Relaxed structures from a DFT study of these cases:
- a Ge dangling bond (backed by two Si and one Ge) with added H near the interface of SiO2 on relaxed Si0.5Ge0.5(001)
- a Ge dangling bond (backed by two Si and one Ge) near the interface of SiO2 on relaxed Si0.5Ge0.5(001)

They can include metastable forms and reference structures, such as a clean host or a free molecule. Learned potentials proposed many of the starting structures, and made any amorphous part.

A periodic cell (Ge47H5O72Si89, charge -1), relaxed in r2SCAN:
213
Lattice="11.1006 0 0 0 11.1006 0 0.0499 0.6202 30.3851" pbc="T T T"
O 10.431 5.54 0.107
O 10.962 0.365 0.314
O 5.376 9.186 0.4
O 3.535 10.964 0.445
Ge 6.643 1.169 0.528
Ge 1.686 7.328 0.488
Si 4.704 4.785 0.706
Si 6.621 6.304 0.738
Si 0.97 1.474 0.801
Si 9.935 10.282 0.813
Si 9.524 4.447 0.902
Si 5.86 8.309 1.71
Si 2.716 0.328 1.83
Ge 5.626 2.935 1.928
Si 2.861 5.746 1.876
Ge 0.107 8.572 1.933
Si 8.239 0.171 2.045
Ge 10.983 3.043 2.102
Si 8.196 5.645 2.319
Ge 4.244 7.188 3.228
Ge 4.13 1.589 3.305
Si 1.472 4.384 3.302
Ge 9.731 7.173 3.348
Si 6.983 9.753 3.298
Si 1.539 9.902 3.304
Ge 9.604 1.578 3.457
Si 6.94 4.169 3.557
Ge 0.046 0.135 4.697
Ge 5.553 0.094 4.661
Si 2.8 3.006 4.719
Ge 0.047 5.718 4.707
Ge 5.5 5.671 4.744
Si 2.871 8.539 4.698
Si 8.372 8.53 4.757
Si 8.324 2.907 4.929
Ge 1.444 1.571 6.099
Si 9.747 4.343 6.132
Ge 1.468 7.133 6.085
Ge 6.994 7.079 6.09
Si 4.172 9.888 6.121
Si 9.734 9.889 6.123
Ge 6.906 1.497 6.199
Si 4.14 4.312 6.173
Si 2.824 0.17 7.503
Ge 0.035 2.965 7.52
Si 2.76 5.685 7.495
Si 8.397 5.721 7.468
Ge 5.582 8.512 7.496
Ge 0.067 8.551 7.506
Si 8.338 11.201 7.507
Ge 5.681 3.099 7.614
Ge 9.72 1.499 8.883
Ge 4.187 1.604 8.871
Si 1.432 4.328 8.909
Ge 4.114 7.11 8.868
Ge 9.731 7.129 8.87
Si 1.472 9.907 8.904
Si 6.985 9.865 8.905
Si 7.244 4.558 9.161
H 8.111 5.46 10.16
Si 8.405 2.871 10.304
Si 2.794 2.962 10.275
Ge 5.476 5.71 10.295
Ge 11.093 5.663 10.275
Si 2.795 8.514 10.284
Si 8.32 8.498 10.27
Ge 0.04 11.225 10.301
Ge 5.567 11.248 10.274
Si 9.674 9.859 11.638
Ge 7.003 1.541 11.698
Ge 1.444 1.588 11.699
Si 4.111 4.329 11.681
Si 9.691 4.291 11.676
Ge 1.429 7.059 11.659
Ge 6.935 7.103 11.67
Si 4.169 9.877 11.66
Ge 5.599 3.04 13.049
Si 8.297 5.658 13.013
Ge 11.062 8.466 12.988
Si 2.838 11.256 13.028
Ge 0.039 3.013 13.116
Si 2.755 5.637 13.098
Ge 5.54 8.519 13.089
Si 8.364 11.22 13.073
Si 1.384 9.873 14.266
Ge 4.254 1.577 14.422
Ge 9.692 6.986 14.406
Si 7.019 9.839 14.437
Ge 9.708 1.573 14.466
Si 6.934 4.441 14.51
Ge 4.07 7.09 14.462
Si 1.449 4.311 14.588
Si 2.618 8.512 15.727
Si 8.315 3.025 15.8
Si 8.381 8.448 15.777
Ge 0.076 11.209 15.772
Ge 5.705 11.241 15.824
Si 2.826 2.86 15.907
Ge 0.041 5.736 15.968
Ge 5.506 5.834 15.96
Ge 3.738 10.245 16.87
Si 2.002 0.838 16.978
Si 10.186 9.398 16.954
Si 0.827 7.749 17.091
Si 7.128 1.561 17.158
Ge 9.804 4.155 17.326
Si 4.219 4.259 17.253
Si 6.946 7.307 17.271
H 10.793 3.091 17.824
O 8.355 0.92 18.082
O 7.612 6.195 18.253
O 6.371 8.457 18.319
H 3.919 9.863 18.333
Si 5.494 2.635 18.416
O 3.27 5.064 18.384
O 9.792 9.832 18.506
O 1.82 0.738 18.646
O 1.052 7.651 18.746
O 4.323 1.556 18.834
Si 8.793 5.454 19.065
Si 8.906 10.992 19.197
O 0.864 5.185 19.547
Si 2.883 1.543 19.564
Si 2.348 4.575 19.625
O 9.823 6.603 19.603
O 2.212 2.994 19.653
O 6.167 3.098 19.824
Si 0.321 6.687 19.819
Si 6.547 9.087 19.799
O 7.587 10.318 19.864
O 9.843 0.663 20.295
O 8.108 4.77 20.38
O 5.105 9.615 20.352
Si 6.67 4.205 20.866
O 5.544 5.367 20.918
O 7.059 7.958 20.867
O 3.153 1.009 21.053
O 2.954 4.997 21.056
O 3.879 7.411 21.099
O 0.657 7.149 21.329
Si 4.173 5.894 21.574
Si 4.31 8.894 21.574
Si 10.4 11.391 21.775
O 3.012 9.716 22.047
O 9.901 9.874 21.998
O 0.9 11.394 22.048
Si 2.5 11.247 22.238
O 6.827 3.473 22.288
Si 6.828 7.938 22.472
O 5.41 8.691 22.773
O 9.731 1.268 22.864
Si 0.523 6.898 22.914
O 6.835 6.428 23.03
O 4.186 5.788 23.19
O 10.993 5.455 23.271
O 7.996 8.669 23.27
Si 9.527 9.101 23.354
O 1.95 7.057 23.641
O 10.606 7.947 23.576
O 3.041 0.641 23.681
Si 6.501 3.048 23.805
O 5.094 2.275 23.921
Si 9.215 1.968 24.22
O 9.701 3.481 24.174
O 7.604 1.971 24.287
Si 3.192 6.325 24.354
Si 10.071 4.988 24.516
Si 7.136 5.913 24.542
O 9.569 10.038 24.632
Si 3.994 1.419 24.737
O 6.539 4.411 24.699
O 8.738 5.88 24.704
O 2.728 5.063 25.233
O 3.929 7.402 25.299
O 3.071 2.48 25.521
O 9.779 1.281 25.574
O 6.504 6.975 25.596
O 4.683 11.535 25.839
O 10.884 5.07 25.901
Si 10.136 10.836 25.875
O 0.64 10.651 26.006
Si 3.142 3.901 26.266
Si 5.171 7.576 26.324
O 5.245 9.136 26.759
O 4.589 4.178 26.923
Si 4.49 10.534 27.116
O 9.457 10.246 27.222
O 2.896 10.294 27.29
Si 1.426 10.914 27.405
O 2.135 3.872 27.501
Si 10.609 5.035 27.488
O 1.359 1.392 27.682
O 4.945 6.687 27.657
O 9.104 5.547 27.808
O 10.798 3.519 28.069
Si 5.149 5.136 28.099
O 6.701 4.709 28.235
O 0.571 6.053 28.175
Si 1.173 2.864 28.292
O 5.004 11.147 28.538
Si 10.146 9.696 28.581
O 0.61 10.163 28.581
O 10.199 8.099 28.731
Si 7.971 5.392 28.954
Si 0.165 7.048 29.396
O 4.407 4.957 29.523
O 7.441 6.79 29.624
H 7.399 2.298 29.663
O 1.591 2.834 29.841
O 9.323 10.322 29.812
O 8.578 4.432 30.127
Si 5.052 11.267 30.185
H 2.76 8.946 30.335

A periodic cell (Ge47H5O72Si89, charge -1), relaxed in r2SCAN:
213
Lattice="11.1006 0 0 0 11.1006 0 0.0499 0.6202 30.3851" pbc="T T T"
O 10.423 5.544 0.114
O 10.946 0.372 0.311
O 5.361 9.187 0.406
O 3.519 10.966 0.446
Ge 6.63 1.172 0.533
Ge 1.676 7.334 0.496
Si 4.695 4.786 0.705
Si 6.611 6.305 0.736
Si 0.953 1.479 0.801
Si 9.922 10.288 0.815
Si 9.512 4.453 0.908
Si 5.848 8.304 1.709
Si 2.698 0.332 1.829
Ge 5.615 2.94 1.932
Si 2.855 5.748 1.878
Ge 0.096 8.58 1.94
Si 8.227 0.176 2.05
Ge 10.967 3.044 2.104
Si 8.188 5.658 2.324
Ge 4.235 7.188 3.237
Ge 4.117 1.588 3.299
Si 1.456 4.389 3.294
Si 6.975 9.743 3.289
Si 1.527 9.908 3.311
Ge 9.729 7.178 3.361
Ge 9.589 1.586 3.467
Si 6.932 4.175 3.558
Ge 5.531 11.17 4.636
Ge 0.032 0.138 4.71
Si 2.771 3 4.703
Ge 0.04 5.711 4.714
Si 2.853 8.538 4.707
Ge 5.51 5.687 4.755
Si 8.366 8.541 4.764
Si 8.316 2.928 4.94
Ge 6.906 1.456 6.144
Ge 1.427 1.578 6.111
Si 4.074 4.353 6.137
Ge 1.453 7.134 6.096
Ge 6.982 7.118 6.115
Si 4.157 9.886 6.122
Si 9.718 9.898 6.146
Si 9.735 4.364 6.155
Ge 5.484 2.942 7.468
Ge 0.028 2.98 7.532
Si 2.758 5.72 7.526
Si 8.376 5.753 7.487
Ge 0.043 8.538 7.517
Ge 5.562 8.53 7.513
Si 2.788 11.245 7.499
Si 8.34 11.231 7.535
H 8.171 3.104 7.766
Si 7.236 4.067 8.657
Ge 9.719 1.54 8.915
Ge 4.122 1.553 8.916
Si 1.433 4.335 8.916
Ge 4.182 7.072 8.914
Ge 9.706 7.128 8.911
Si 1.466 9.875 8.916
Si 6.99 9.871 8.909
Ge 5.662 5.556 10.137
Si 2.801 2.992 10.303
Ge 11.097 5.668 10.296
Si 2.825 8.498 10.283
Si 8.317 8.51 10.298
Ge 0.053 11.224 10.297
Ge 5.592 11.258 10.294
Si 8.408 2.929 10.351
Si 4.182 4.374 11.639
Ge 6.93 7.054 11.629
Si 9.693 9.867 11.646
Ge 1.457 1.583 11.699
Ge 7.01 1.574 11.726
Si 9.715 4.306 11.728
Ge 1.445 7.067 11.666
Si 4.184 9.874 11.662
Si 8.308 5.679 13.033
Ge 11.076 8.472 12.994
Si 2.854 11.257 13.034
Ge 0.055 2.997 13.135
Ge 5.59 3.057 13.059
Si 2.787 5.632 13.076
Ge 5.558 8.487 13.067
Si 8.375 11.224 13.072
Si 1.396 9.878 14.271
Ge 4.263 1.58 14.429
Ge 9.71 6.998 14.416
Si 7.031 9.825 14.42
Ge 9.711 1.571 14.479
Si 6.941 4.444 14.513
Ge 4.079 7.087 14.458
Si 1.472 4.316 14.58
Si 2.63 8.513 15.726
Si 8.321 3.029 15.807
Si 8.39 8.453 15.783
Ge 0.086 11.21 15.779
Ge 5.718 11.231 15.812
Si 2.834 2.86 15.912
Ge 0.057 5.734 15.968
Ge 5.513 5.837 15.962
Ge 3.751 10.247 16.868
Si 2.013 0.839 16.983
Si 10.197 9.4 16.96
Si 0.84 7.749 17.092
Si 7.133 1.553 17.154
Ge 9.816 4.155 17.331
Si 4.227 4.261 17.256
Si 6.953 7.308 17.273
H 10.802 3.087 17.828
O 8.362 0.918 18.082
O 7.62 6.193 18.251
O 6.377 8.455 18.322
H 3.937 9.866 18.331
Si 5.501 2.633 18.414
O 3.276 5.065 18.385
O 9.804 9.834 18.513
O 1.83 0.733 18.651
O 1.064 7.652 18.748
O 4.331 1.557 18.843
Si 8.8 5.456 19.068
Si 8.912 10.993 19.2
O 0.868 5.186 19.546
Si 2.889 1.545 19.569
O 2.215 2.995 19.65
Si 2.352 4.575 19.624
O 9.829 6.608 19.599
O 6.188 3.101 19.813
Si 0.328 6.689 19.818
Si 6.552 9.087 19.8
O 7.593 10.317 19.865
O 9.844 0.668 20.299
O 8.115 4.779 20.387
O 5.109 9.615 20.352
Si 6.676 4.207 20.864
O 5.545 5.365 20.916
O 7.063 7.959 20.87
O 3.156 1.016 21.06
O 2.957 4.997 21.056
O 3.884 7.411 21.1
O 0.659 7.148 21.33
Si 4.177 5.893 21.574
Si 4.313 8.895 21.574
Si 10.402 11.395 21.778
O 3.015 9.717 22.044
O 9.897 9.88 22.002
O 0.902 11.392 22.048
Si 2.502 11.247 22.24
O 6.822 3.471 22.286
Si 6.83 7.94 22.475
O 5.411 8.694 22.775
O 9.74 1.275 22.869
Si 0.524 6.899 22.915
O 6.833 6.429 23.033
O 4.187 5.786 23.19
O 10.99 5.458 23.273
O 7.997 8.668 23.275
Si 9.528 9.103 23.357
O 1.95 7.057 23.641
O 10.609 7.951 23.576
O 3.042 0.638 23.684
Si 6.5 3.048 23.805
O 5.094 2.275 23.927
Si 9.216 1.97 24.224
O 9.7 3.485 24.185
O 7.605 1.972 24.284
Si 3.193 6.323 24.354
Si 10.07 4.994 24.52
Si 7.134 5.915 24.544
O 9.569 10.04 24.635
Si 3.993 1.417 24.741
O 6.539 4.411 24.699
O 8.736 5.885 24.706
O 2.727 5.061 25.232
O 3.928 7.401 25.299
O 3.067 2.478 25.522
O 9.774 1.282 25.579
O 6.501 6.974 25.6
O 4.678 11.535 25.845
O 10.882 5.082 25.905
Si 10.132 10.837 25.881
O 0.637 10.654 26.013
Si 3.138 3.9 26.267
Si 5.167 7.575 26.327
O 5.239 9.134 26.764
O 4.586 4.175 26.924
Si 4.484 10.533 27.121
O 9.451 10.246 27.225
O 2.891 10.292 27.299
Si 1.421 10.915 27.413
O 2.13 3.874 27.502
Si 10.605 5.04 27.491
O 1.358 1.393 27.69
O 4.939 6.685 27.658
O 9.098 5.55 27.812
O 10.792 3.521 28.067
Si 5.143 5.134 28.1
O 6.696 4.709 28.236
O 0.566 6.054 28.184
Si 1.167 2.867 28.294
O 4.998 11.148 28.543
Si 10.139 9.698 28.586
O 0.602 10.166 28.588
O 10.193 8.101 28.737
Si 7.964 5.394 28.955
Si 0.158 7.051 29.403
O 4.4 4.954 29.523
O 7.433 6.793 29.624
H 7.384 2.301 29.667
O 1.579 2.843 29.844
O 9.311 10.323 29.815
O 8.568 4.437 30.131
Si 5.039 11.268 30.191
H 2.75 8.951 30.342

A periodic cell (Ge47H5O72Si89, net moment 1 μB), relaxed in r2SCAN:
213
Lattice="11.1006 0 0 0 11.1006 0 0.0499 0.6202 30.3851" pbc="T T T"
O 10.454 5.52 0.113
O 10.972 0.351 0.323
O 5.382 9.175 0.397
O 3.546 10.954 0.435
Ge 6.664 1.146 0.51
Ge 1.699 7.313 0.473
Si 4.708 4.771 0.696
Si 6.627 6.29 0.728
Si 0.977 1.465 0.796
Si 9.944 10.266 0.808
Si 9.533 4.426 0.885
Si 5.863 8.294 1.7
Si 2.728 0.315 1.814
Ge 5.653 2.92 1.898
Si 2.864 5.732 1.872
Ge 0.122 8.553 1.918
Si 8.247 0.152 2.044
Ge 10.987 3.026 2.101
Si 8.206 5.622 2.302
Ge 4.246 7.175 3.224
Ge 4.159 1.577 3.27
Si 1.472 4.371 3.298
Ge 9.749 7.139 3.322
Si 6.994 9.727 3.29
Si 1.549 9.885 3.288
Ge 9.61 1.561 3.453
Si 6.946 4.155 3.544
Ge 5.549 11.167 4.637
Ge 0.054 0.112 4.68
Si 2.828 2.986 4.676
Ge 0.046 5.7 4.715
Ge 5.522 5.669 4.734
Si 2.87 8.523 4.693
Si 8.387 8.482 4.727
Si 8.336 2.907 4.92
Ge 1.481 1.553 6.048
Si 4.125 4.327 6.14
Ge 1.473 7.112 6.088
Ge 7.006 7.069 6.1
Si 9.744 9.835 6.081
Si 4.175 9.872 6.112
Ge 6.94 1.453 6.152
Si 9.736 4.335 6.156
Si 8.338 11.118 7.449
Ge 5.558 2.949 7.51
Ge 0.109 2.972 7.457
Si 2.77 5.685 7.511
Si 8.357 5.685 7.522
Ge 0.054 8.514 7.504
Ge 5.589 8.514 7.487
Si 2.807 11.236 7.485
Ge 9.976 1.252 8.631
Ge 4.138 1.55 8.905
Si 1.432 4.328 8.919
Si 6.935 4.373 8.896
Ge 4.141 7.113 8.877
Ge 9.706 7.109 8.9
Si 1.483 9.857 8.898
Si 6.986 9.859 8.908
H 9.04 2.259 9.611
Si 2.799 2.982 10.29
Ge 5.53 5.714 10.275
Ge 11.1 5.677 10.292
Si 2.82 8.506 10.283
Si 8.325 8.511 10.283
Ge 0.101 11.174 10.321
Ge 5.587 11.253 10.287
Si 8.13 3.219 10.513
Si 9.674 9.875 11.646
Ge 1.446 1.603 11.702
Si 4.14 4.347 11.679
Ge 1.434 7.082 11.669
Ge 6.954 7.113 11.682
Si 4.171 9.889 11.665
Ge 6.947 1.582 11.753
Si 9.701 4.387 11.762
Ge 11.063 8.488 13
Si 2.84 11.272 13.036
Ge 0.026 3.011 13.127
Ge 5.564 3.061 13.104
Si 2.762 5.653 13.091
Si 8.304 5.717 13.082
Ge 5.535 8.523 13.091
Si 8.37 11.254 13.065
Si 1.384 9.894 14.273
Si 7.016 9.865 14.426
Ge 4.222 1.594 14.458
Ge 9.698 1.588 14.488
Si 6.928 4.461 14.536
Ge 9.694 7.046 14.452
Ge 4.067 7.1 14.473
Si 1.441 4.332 14.584
Si 2.613 8.53 15.732
Si 8.312 3.046 15.82
Si 8.371 8.501 15.8
Ge 0.074 11.222 15.78
Ge 5.696 11.255 15.825
Si 2.796 2.878 15.929
Ge 0.039 5.758 15.98
Ge 5.499 5.851 15.979
Ge 3.734 10.26 16.879
Si 1.993 0.853 16.996
Si 10.184 9.424 16.978
Si 0.826 7.769 17.103
Si 7.121 1.57 17.166
Ge 9.808 4.172 17.341
Si 4.207 4.272 17.266
Si 6.939 7.333 17.28
H 10.802 3.103 17.818
O 8.353 0.927 18.079
O 7.624 6.215 18.237
O 6.357 8.472 18.326
H 3.925 9.866 18.337
Si 5.483 2.641 18.424
O 3.263 5.08 18.391
O 9.801 9.858 18.527
O 1.81 0.742 18.658
O 4.311 1.564 18.835
O 1.054 7.666 18.752
Si 8.79 5.477 19.074
Si 8.898 11.011 19.212
O 0.856 5.199 19.542
Si 2.873 1.553 19.577
O 2.204 3.005 19.645
Si 2.339 4.586 19.632
O 9.822 6.624 19.603
O 6.17 3.109 19.819
Si 0.321 6.701 19.827
Si 6.535 9.103 19.808
O 7.575 10.334 19.862
O 9.826 0.687 20.309
O 8.097 4.79 20.378
O 5.091 9.627 20.356
Si 6.663 4.216 20.871
O 5.532 5.371 20.915
O 7.051 7.971 20.868
O 3.148 1.023 21.063
O 2.944 5.004 21.062
O 3.871 7.417 21.096
O 0.66 7.156 21.334
Si 4.165 5.902 21.578
Si 4.297 8.9 21.577
Si 10.391 11.4 21.785
O 2.998 9.722 22.044
O 9.895 9.88 21.995
O 0.892 11.406 22.045
Si 2.49 11.252 22.243
O 6.821 3.476 22.286
Si 6.82 7.947 22.475
O 5.398 8.695 22.775
O 9.723 1.268 22.879
Si 0.517 6.9 22.918
O 6.833 6.434 23.026
O 4.181 5.798 23.192
O 10.986 5.454 23.262
O 7.985 8.683 23.271
Si 9.52 9.106 23.352
O 10.592 7.946 23.571
O 3.033 0.64 23.685
O 1.94 7.059 23.651
Si 6.493 3.051 23.805
O 5.084 2.282 23.919
Si 9.204 1.968 24.233
O 9.696 3.479 24.183
O 7.593 1.976 24.293
Si 3.185 6.324 24.359
Si 10.067 4.988 24.51
Si 7.134 5.916 24.537
O 9.573 10.041 24.63
Si 3.991 1.418 24.736
O 6.53 4.417 24.695
O 8.735 5.88 24.701
O 2.724 5.055 25.229
O 3.922 7.395 25.31
O 3.066 2.471 25.529
O 9.762 1.28 25.589
O 6.503 6.976 25.593
O 4.683 11.532 25.833
O 10.887 5.073 25.892
Si 10.131 10.835 25.878
O 0.638 10.659 26.011
Si 3.139 3.897 26.264
Si 5.171 7.572 26.324
O 5.245 9.132 26.759
O 4.589 4.176 26.918
Si 4.491 10.53 27.106
O 9.456 10.23 27.221
O 2.898 10.294 27.296
Si 1.426 10.911 27.408
O 2.139 3.871 27.506
Si 10.612 5.032 27.475
O 1.36 1.386 27.703
O 4.956 6.685 27.662
O 9.107 5.546 27.801
O 10.799 3.518 28.066
Si 5.15 5.131 28.091
O 6.7 4.694 28.237
O 0.574 6.05 28.167
Si 1.173 2.864 28.291
O 5.015 11.141 28.53
Si 10.147 9.685 28.579
O 0.611 10.15 28.583
O 10.195 8.089 28.752
Si 7.975 5.379 28.941
Si 0.168 7.035 29.39
O 4.407 4.951 29.519
O 7.449 6.776 29.623
H 7.443 2.267 29.656
O 1.585 2.842 29.846
O 9.324 10.316 29.812
O 8.589 4.417 30.111
Si 5.062 11.253 30.169
H 2.778 8.934 30.337

A periodic cell (Ge47H5O72Si89, net moment 1 μB), relaxed in r2SCAN:
213
Lattice="11.1006 0 0 0 11.1006 0 0.0499 0.6202 30.3851" pbc="T T T"
O 10.436 5.548 0.123
O 10.948 0.379 0.314
O 5.356 9.198 0.409
O 3.519 10.977 0.442
Ge 6.629 1.178 0.524
Ge 1.676 7.342 0.481
Si 4.692 4.792 0.695
Si 6.61 6.311 0.726
Si 0.952 1.49 0.797
Si 9.921 10.296 0.807
Si 9.512 4.462 0.903
Si 5.847 8.309 1.701
Si 2.699 0.34 1.82
Ge 5.614 2.946 1.922
Si 2.851 5.755 1.867
Ge 0.097 8.586 1.927
Si 8.225 0.186 2.043
Ge 10.958 3.049 2.106
Si 8.186 5.668 2.318
Ge 4.229 7.194 3.227
Ge 4.117 1.596 3.291
Si 1.455 4.393 3.283
Ge 9.728 7.19 3.349
Si 6.977 9.75 3.281
Si 1.523 9.914 3.3
Ge 9.582 1.592 3.469
Si 6.928 4.184 3.546
Ge 5.53 11.176 4.625
Ge 0.027 0.142 4.701
Si 2.764 3.001 4.695
Ge 0.042 5.722 4.698
Ge 5.504 5.694 4.74
Si 2.85 8.546 4.694
Si 8.369 8.553 4.756
Si 8.307 2.945 4.938
Ge 6.893 1.467 6.139
Ge 1.412 1.586 6.104
Si 4.068 4.362 6.122
Si 9.736 4.387 6.142
Ge 1.445 7.147 6.083
Ge 6.978 7.126 6.094
Si 4.15 9.899 6.108
Si 9.711 9.915 6.141
Ge 5.454 2.943 7.47
Ge 11.112 2.987 7.532
Si 2.741 5.716 7.509
Si 8.376 5.779 7.48
Ge 0.036 8.547 7.508
Ge 5.569 8.548 7.492
Si 8.333 11.245 7.54
Si 2.78 11.251 7.489
H 8.117 3.146 7.788
Si 7.224 4.085 8.657
Ge 4.115 1.543 8.921
Ge 9.736 1.525 8.936
Si 1.426 4.335 8.913
Ge 4.178 7.08 8.862
Ge 9.715 7.133 8.911
Si 1.474 9.865 8.904
Si 6.988 9.876 8.907
Ge 5.594 5.634 10.229
Si 2.787 2.978 10.296
Ge 11.099 5.668 10.296
Si 2.83 8.485 10.29
Si 8.33 8.522 10.288
Ge 0.068 11.21 10.312
Ge 5.591 11.253 10.296
Si 8.412 2.917 10.366
Ge 1.461 1.575 11.71
Ge 7.008 1.561 11.732
Si 4.168 4.325 11.66
Si 9.723 4.305 11.729
Ge 1.447 7.059 11.667
Ge 6.979 7.07 11.651
Si 4.189 9.865 11.66
Si 9.7 9.862 11.655
Ge 11.081 8.464 13.003
Si 2.86 11.247 13.04
Ge 0.053 2.985 13.141
Ge 5.6 3.038 13.078
Si 2.786 5.631 13.083
Si 8.324 5.666 13.05
Ge 5.552 8.483 13.078
Si 8.383 11.22 13.08
Si 1.403 9.87 14.276
Ge 4.267 1.562 14.44
Ge 9.723 6.989 14.429
Si 7.043 9.815 14.426
Ge 9.716 1.562 14.492
Si 6.946 4.437 14.524
Ge 4.086 7.073 14.468
Si 1.475 4.301 14.585
Si 2.636 8.505 15.731
Si 8.329 3.023 15.817
Si 8.398 8.443 15.79
Ge 0.094 11.199 15.786
Ge 5.723 11.217 15.821
Si 2.84 2.847 15.917
Ge 0.066 5.723 15.98
Ge 5.52 5.827 15.973
Ge 3.758 10.234 16.877
Si 2.02 0.827 16.99
Si 10.203 9.391 16.969
Si 0.848 7.741 17.099
Si 7.141 1.544 17.161
Ge 9.824 4.145 17.345
Si 4.231 4.25 17.262
Si 6.959 7.302 17.282
H 10.812 3.072 17.826
O 8.375 0.905 18.071
O 7.629 6.178 18.243
O 6.384 8.448 18.323
H 3.947 9.849 18.337
Si 5.506 2.622 18.425
O 3.276 5.062 18.375
O 9.808 9.825 18.516
O 1.837 0.723 18.652
O 1.073 7.647 18.749
O 4.334 1.547 18.843
Si 8.805 5.453 19.078
Si 8.916 10.987 19.204
O 0.871 5.183 19.538
Si 2.891 1.54 19.574
O 2.219 2.991 19.629
Si 2.355 4.572 19.62
O 9.836 6.609 19.592
O 6.199 3.098 19.813
Si 0.334 6.685 19.823
Si 6.553 9.084 19.805
O 7.59 10.318 19.857
O 9.848 0.666 20.297
O 5.107 9.61 20.346
O 8.118 4.776 20.391
Si 6.678 4.206 20.872
O 5.547 5.362 20.909
O 7.068 7.958 20.872
O 2.962 4.99 21.049
O 3.155 1.02 21.066
O 3.884 7.407 21.095
O 0.665 7.144 21.33
Si 4.179 5.89 21.572
Si 4.311 8.892 21.572
Si 10.4 11.392 21.781
O 3.013 9.716 22.037
O 9.893 9.877 21.998
O 0.901 11.391 22.047
Si 2.499 11.244 22.243
O 6.819 3.469 22.29
Si 6.83 7.94 22.478
O 5.41 8.693 22.771
O 9.733 1.273 22.866
Si 0.525 6.897 22.917
O 6.831 6.428 23.033
O 4.187 5.782 23.186
O 10.992 5.455 23.27
O 7.996 8.67 23.279
Si 9.528 9.102 23.356
O 1.953 7.055 23.64
O 10.608 7.95 23.571
O 3.039 0.633 23.686
Si 6.497 3.047 23.811
O 5.088 2.277 23.93
Si 9.212 1.97 24.222
O 9.697 3.484 24.179
O 7.601 1.97 24.287
Si 3.194 6.321 24.352
Si 10.068 4.991 24.514
Si 7.135 5.914 24.544
O 9.579 10.041 24.633
Si 3.989 1.416 24.742
O 6.538 4.412 24.702
O 8.737 5.885 24.703
O 2.729 5.058 25.229
O 3.931 7.398 25.296
O 3.059 2.472 25.527
O 9.773 1.285 25.578
O 6.505 6.974 25.602
O 4.675 11.531 25.844
O 10.881 5.078 25.9
Si 10.134 10.841 25.879
O 0.638 10.663 26.02
Si 3.135 3.897 26.264
Si 5.168 7.574 26.325
O 5.237 9.132 26.768
O 4.583 4.168 26.925
Si 4.482 10.531 27.118
O 9.449 10.248 27.222
O 2.89 10.294 27.311
Si 1.421 10.918 27.421
O 2.127 3.878 27.5
Si 10.602 5.04 27.484
O 1.359 1.393 27.712
O 4.938 6.683 27.657
O 9.097 5.553 27.809
O 10.789 3.525 28.07
Si 5.139 5.132 28.094
O 6.691 4.706 28.242
O 0.561 6.059 28.18
Si 1.165 2.874 28.295
O 5.002 11.151 28.54
Si 10.133 9.701 28.583
O 0.598 10.164 28.594
O 10.18 8.104 28.748
Si 7.962 5.397 28.948
Si 0.153 7.054 29.395
O 4.396 4.955 29.521
O 7.433 6.798 29.62
H 7.391 2.315 29.668
O 9.307 10.332 29.814
O 1.573 2.864 29.85
O 8.568 4.446 30.132
Si 5.037 11.275 30.18
H 2.754 8.963 30.345
